Relaxed surfaces of Hf4NGa2 (P4/mmm)

Miller indices refer to the conventional cell with roughly a = 3.1 Å, c = 11.9 Å. A slab's termination, or an adsorbate's site, needn't be the most stable one. Unless it was free, the lattice is the bulk crystal's, which may come from another functional.

A (001) slab (2 Ga, 4 Hf and 1 N atoms), relaxed in r2SCAN with the first 2 atoms held:
7
Lattice="3.1168 0 0 0 3.1168 0 0 0 25.365" pbc="T T F"
Ga 0 0 11.377
Hf 1.558 1.558 13.367
Ga 0 0 7.676
Hf 1.558 1.558 9.425
N 1.558 1.558 15.525
Hf 0 0 15.685
Hf 1.558 1.558 17.819

A (103) slab (20 Ga, 40 Hf and 10 N atoms), relaxed in r2SCAN:
70
Lattice="6.2337 0 0 0 15.4949 0 0 0 27.4268" pbc="T T F"
N 1.558 14.783 7.937
Hf 4.675 10.805 8.549
Ga 3.276 8.229 8.583
Ga 6.075 8.229 8.583
Hf 1.558 10.622 8.63
Hf 0.016 13.556 8.603
Hf 3.1 13.556 8.603
Ga 0.198 3.556 8.711
Ga 2.919 3.556 8.711
Hf 1.558 1.06 8.826
Hf 4.675 5.747 8.95
Hf 1.558 6.061 9.041
Hf 4.675 1.405 9.237
N 1.558 12.594 9.771
N 4.675 12.624 9.827
Hf 4.675 8.982 11.122
Hf 3.121 11.688 11.122
Hf 6.23 11.688 11.122
Hf 1.558 8.934 11.151
Hf 1.558 14.404 11.232
Hf 4.675 14.475 11.155
Hf 4.675 3.926 11.344
Ga 3.215 6.436 11.332
Ga 6.136 6.436 11.332
Ga 0.181 1.458 11.395
Ga 2.935 1.458 11.395
Hf 1.558 4.019 11.403
N 1.558 10.767 12.431
N 4.675 10.795 12.435
Hf 4.675 2.013 13.624
Ga 0.087 15.118 13.647
Ga 3.03 15.118 13.647
Hf 1.558 7.08 13.713
Hf 4.675 7.118 13.735
Hf 0 9.852 13.713
Hf 3.117 9.852 13.713
Hf 1.558 12.586 13.691
Hf 4.675 12.625 13.714
Hf 1.558 2.196 13.803
Ga 3.204 4.587 13.78
Ga 6.147 4.587 13.78
N 1.558 8.91 14.992
N 4.675 8.938 14.996
Hf 4.675 0.19 16.024
Ga 3.298 2.752 16.031
Ga 6.052 2.752 16.031
Hf 1.558 0.284 16.083
Ga 0.098 13.269 16.095
Ga 3.019 13.269 16.095
Hf 4.675 5.301 16.194
Hf 1.558 5.229 16.272
Hf 0.004 8.016 16.305
Hf 3.113 8.016 16.305
Hf 1.558 10.723 16.305
Hf 4.675 10.771 16.276
N 1.558 7.081 17.6
N 4.675 7.111 17.655
Hf 1.558 2.804 18.19
Hf 4.675 13.643 18.385
Hf 1.558 13.957 18.477
Hf 4.675 3.15 18.601
Ga 3.315 0.653 18.716
Ga 6.036 0.653 18.716
Hf 3.133 6.149 18.824
Hf 6.217 6.149 18.824
Hf 4.675 9.083 18.797
Ga 0.159 11.475 18.844
Ga 2.958 11.475 18.844
Hf 1.558 8.9 18.877
N 4.675 4.922 19.49
